Relaxed structures from a DFT study of C2H4 adsorbed on Mo(321)

They can include metastable forms and reference structures, such as a clean host or a free molecule. Learned potentials proposed many of the starting structures, and made any amorphous part.

A slab (C2H4Mo66), relaxed in rev-vdW-DF2 with the first 30 atoms held:
72
Lattice="9.9571 0 0 -1.9914 11.1768 0 0 0 25" pbc="T T F"
Mo 0 0 6
Mo 7.966 1.863 6
Mo 5.974 3.726 6
Mo 3.983 5.588 6
Mo 1.991 7.451 6
Mo 0 9.314 6
Mo 2.987 0.532 6.841
Mo 0.996 2.395 6.841
Mo 8.961 4.258 6.841
Mo 6.97 6.121 6.841
Mo 4.978 7.983 6.841
Mo 2.987 9.846 6.841
Mo 5.974 1.065 7.683
Mo 3.983 2.927 7.683
Mo 1.991 4.79 7.683
Mo 0 6.653 7.683
Mo 7.966 8.516 7.683
Mo 5.974 10.379 7.683
Mo 8.961 1.597 8.525
Mo 6.97 3.46 8.525
Mo 4.978 5.322 8.525
Mo 2.987 7.185 8.525
Mo 0.996 9.048 8.525
Mo -0.996 10.911 8.525
Mo 3.983 0.266 9.366
Mo 1.991 2.129 9.366
Mo 0 3.992 9.366
Mo 7.966 5.854 9.366
Mo 5.974 7.717 9.366
Mo 3.983 9.58 9.366
Mo 6.988 0.791 10.21
Mo 4.998 2.652 10.21
Mo 2.998 4.524 10.23
Mo 1.02 6.372 10.219
Mo -0.969 8.241 10.225
Mo 6.996 10.104 10.208
Mo 0.041 1.302 11.065
Mo 8.003 3.168 11.067
Mo 6.014 5.034 11.064
Mo 4.017 6.89 11.069
Mo 2.035 8.742 11.078
Mo 0.041 10.617 11.071
Mo 3.021 1.824 11.903
Mo 1.027 3.704 11.913
Mo -0.961 5.573 11.893
Mo 7.013 7.435 11.9
Mo 5.021 9.286 11.908
Mo 3.024 11.16 11.898
Mo 4.032 4.186 12.74
Mo 7.995 0.514 12.753
Mo 6.005 2.38 12.765
Mo 0.023 7.965 12.771
Mo 7.986 9.841 12.779
Mo 2.03 6.117 12.876
Mo 0.975 1.068 13.497
Mo 8.944 2.941 13.48
Mo 6.935 4.808 13.484
Mo 4.957 6.615 13.497
Mo 2.989 8.592 13.509
Mo 0.962 10.403 13.493
Mo 3.951 1.566 14.243
Mo 2.024 3.411 14.223
Mo -0.129 5.291 14.237
Mo 7.925 7.171 14.228
Mo 5.977 9.053 14.219
Mo 3.968 10.905 14.221
C 3.019 6.72 14.899
C 1.99 5.632 15.182
H 4.02 6.404 15.351
H 2.736 7.667 15.456
H 2.498 4.793 15.762
H 1.198 6.044 15.867

A slab (C2H4Mo66), relaxed in rev-vdW-DF2 with the first 30 atoms held:
72
Lattice="9.9571 0 0 -1.9914 11.1768 0 0 0 25" pbc="T T F"
Mo 0 0 6
Mo 7.966 1.863 6
Mo 5.974 3.726 6
Mo 3.983 5.588 6
Mo 1.991 7.451 6
Mo 0 9.314 6
Mo 2.987 0.532 6.841
Mo 0.996 2.395 6.841
Mo 8.961 4.258 6.841
Mo 6.97 6.121 6.841
Mo 4.978 7.983 6.841
Mo 2.987 9.846 6.841
Mo 5.974 1.065 7.683
Mo 3.983 2.927 7.683
Mo 1.991 4.79 7.683
Mo 0 6.653 7.683
Mo 7.966 8.516 7.683
Mo 5.974 10.379 7.683
Mo 8.961 1.597 8.525
Mo 6.97 3.46 8.525
Mo 4.978 5.322 8.525
Mo 2.987 7.185 8.525
Mo 0.996 9.048 8.525
Mo -0.996 10.911 8.525
Mo 3.983 0.266 9.366
Mo 1.991 2.129 9.366
Mo 0 3.992 9.366
Mo 7.966 5.854 9.366
Mo 5.974 7.717 9.366
Mo 3.983 9.58 9.366
Mo 6.986 0.786 10.22
Mo 5.003 2.66 10.215
Mo 3.011 4.522 10.215
Mo 1.02 6.381 10.217
Mo -0.974 8.245 10.22
Mo 6.991 10.102 10.215
Mo 0.035 1.299 11.072
Mo 8.001 3.167 11.069
Mo 6.016 5.028 11.069
Mo 4.021 6.904 11.072
Mo 2.024 8.75 11.054
Mo 0.036 10.621 11.073
Mo 3.026 1.859 11.897
Mo 1.034 3.705 11.902
Mo -0.955 5.568 11.905
Mo 7.014 7.435 11.902
Mo 5 9.315 11.918
Mo 2.998 11.167 11.88
Mo 8.008 0.513 12.769
Mo 6.003 2.345 12.777
Mo 4.013 4.246 12.772
Mo 2.026 6.106 12.774
Mo 0.029 7.973 12.769
Mo 7.993 9.825 12.779
Mo 0.965 1.1 13.486
Mo 8.932 2.943 13.478
Mo 6.944 4.809 13.485
Mo 4.978 6.679 13.476
Mo 2.997 8.536 13.52
Mo 0.974 10.441 13.452
Mo 3.971 1.583 14.227
Mo 1.968 3.435 14.221
Mo -0.021 5.296 14.214
Mo 7.956 7.148 14.231
Mo 5.961 9.02 14.257
Mo 3.923 10.855 14.337
H 3.029 8.204 15.705
C 3.2 9.307 15.833
C 4.6 9.676 16.105
H 5.293 8.791 16.265
H 2.406 9.735 16.455
H 4.799 10.418 16.892

A slab (C2H4Mo66), relaxed in rev-vdW-DF2 with the first 30 atoms held:
72
Lattice="9.9571 0 0 -1.9914 11.1768 0 0 0 25" pbc="T T F"
Mo 0 0 6
Mo 7.966 1.863 6
Mo 5.974 3.726 6
Mo 3.983 5.588 6
Mo 1.991 7.451 6
Mo 0 9.314 6
Mo 2.987 0.532 6.841
Mo 0.996 2.395 6.841
Mo 8.961 4.258 6.841
Mo 6.97 6.121 6.841
Mo 4.978 7.983 6.841
Mo 2.987 9.846 6.841
Mo 5.974 1.065 7.683
Mo 3.983 2.927 7.683
Mo 1.991 4.79 7.683
Mo 0 6.653 7.683
Mo 7.966 8.516 7.683
Mo 5.974 10.379 7.683
Mo 8.961 1.597 8.525
Mo 6.97 3.46 8.525
Mo 4.978 5.322 8.525
Mo 2.987 7.185 8.525
Mo 0.996 9.048 8.525
Mo -0.996 10.911 8.525
Mo 3.983 0.266 9.366
Mo 1.991 2.129 9.366
Mo 0 3.992 9.366
Mo 7.966 5.854 9.366
Mo 5.974 7.717 9.366
Mo 3.983 9.58 9.366
Mo 6.994 0.792 10.217
Mo 4.999 2.656 10.22
Mo 3.009 4.517 10.215
Mo 1.017 6.378 10.22
Mo -0.976 8.238 10.22
Mo 6.992 10.11 10.216
Mo 5.994 5.039 11.036
Mo 0.036 1.314 11.078
Mo 8.01 3.17 11.077
Mo 4.024 6.894 11.071
Mo 2.033 8.759 11.07
Mo 0.038 10.615 11.069
Mo 3.021 1.838 11.908
Mo 1.035 3.705 11.907
Mo -0.971 5.577 11.896
Mo 6.995 7.443 11.898
Mo 5.025 9.298 11.904
Mo 3.025 11.153 11.902
Mo 7.993 0.534 12.78
Mo 5.985 2.379 12.754
Mo 4.006 4.247 12.769
Mo 2.048 6.117 12.766
Mo 0.033 7.951 12.787
Mo 7.999 9.818 12.777
Mo 0.969 1.098 13.489
Mo 8.937 2.958 13.542
Mo 6.949 4.8 13.462
Mo 4.99 6.691 13.481
Mo 2.965 8.548 13.485
Mo 0.97 10.387 13.483
Mo 3.965 1.561 14.21
Mo 1.966 3.457 14.22
Mo 5.982 9.029 14.242
Mo 3.961 10.882 14.219
Mo -0.094 5.297 14.252
Mo 7.952 7.237 14.301
H 6.94 4.22 15.498
C 8.078 4.241 15.518
C 8.565 5.587 15.997
H 8.361 3.359 16.116
H 7.701 6.262 16.262
H -0.698 5.606 16.853
